Relaxed point defects in HgGeSb2 (I-42d)

Each is one defect in a periodic cell, named by the atoms that it adds and removes. Nearby atoms may have rearranged, and its site needn't be the most stable one. Unless it was free, the lattice is the bulk crystal's, which may come from another functional.

One Hg vacancy (Ge16Hg15Sb32), relaxed in r2SCAN+rVV10:
63
Lattice="-12.7014 0 0 0 -12.7014 0 19.052 19.052 12.2962" pbc="T T T"
Ge -9.576 -9.565 0.016
Hg -6.351 -6.351 0
Hg 0 -6.351 0.017
Ge -3.125 -3.137 0.016
Sb -1.581 -1.303 1.214
Sb 1.581 1.303 1.214
Sb -8.081 -7.943 1.534
Sb -4.62 -4.758 1.534
Sb -1.686 -7.973 1.556
Sb 1.686 -4.728 1.556
Sb -8.044 -1.585 1.555
Sb -4.657 1.585 1.555
Hg -0.136 -2.995 2.875
Hg 0.136 2.995 2.875
Ge -3.137 -0.054 3.028
Ge 3.137 0.054 3.028
Ge 3.145 -6.354 3.092
Ge -3.145 -6.347 3.092
Hg -6.341 -3.188 3.075
Hg -6.36 3.188 3.075
Sb 4.759 -4.881 4.62
Sb -1.534 -4.807 4.562
Sb -4.744 -1.492 4.615
Sb 1.572 -1.486 4.555
Sb -1.572 1.486 4.555
Sb 4.744 1.492 4.615
Sb 1.534 4.807 4.562
Sb -4.759 4.881 4.62
Hg 3.131 -3.176 6.129
Ge 0 0 6.117
Ge 6.351 0 6.148
Hg -3.131 3.176 6.129
Ge 0 6.351 6.148
Hg 3.175 3.22 6.168
Ge 6.351 6.351 6.179
Hg 9.527 9.481 6.168
Sb 1.469 1.591 7.677
Sb 7.842 1.607 7.681
Sb 4.865 4.779 7.741
Sb 11.158 4.817 7.735
Sb 1.544 7.885 7.735
Sb 7.837 7.922 7.741
Sb 4.859 11.095 7.681
Sb 11.232 11.11 7.677
Ge 12.698 3.206 9.205
Ge 12.705 9.496 9.205
Hg 3.163 12.692 9.222
Hg 9.538 12.711 9.222
Ge 6.404 3.214 9.268
Ge 6.297 9.488 9.268
Hg 9.346 6.215 9.421
Hg 3.355 6.487 9.421
Sb 14.324 4.665 10.741
Sb 11.079 8.037 10.741
Sb 7.936 11.008 10.742
Sb 4.766 14.395 10.742
Sb 14.294 10.971 10.762
Sb 11.109 14.432 10.762
Sb 7.654 4.77 11.082
Sb 5.048 7.932 11.082
Hg 12.701 6.351 12.28
Ge 15.915 9.476 12.28
Ge 9.487 15.927 12.28
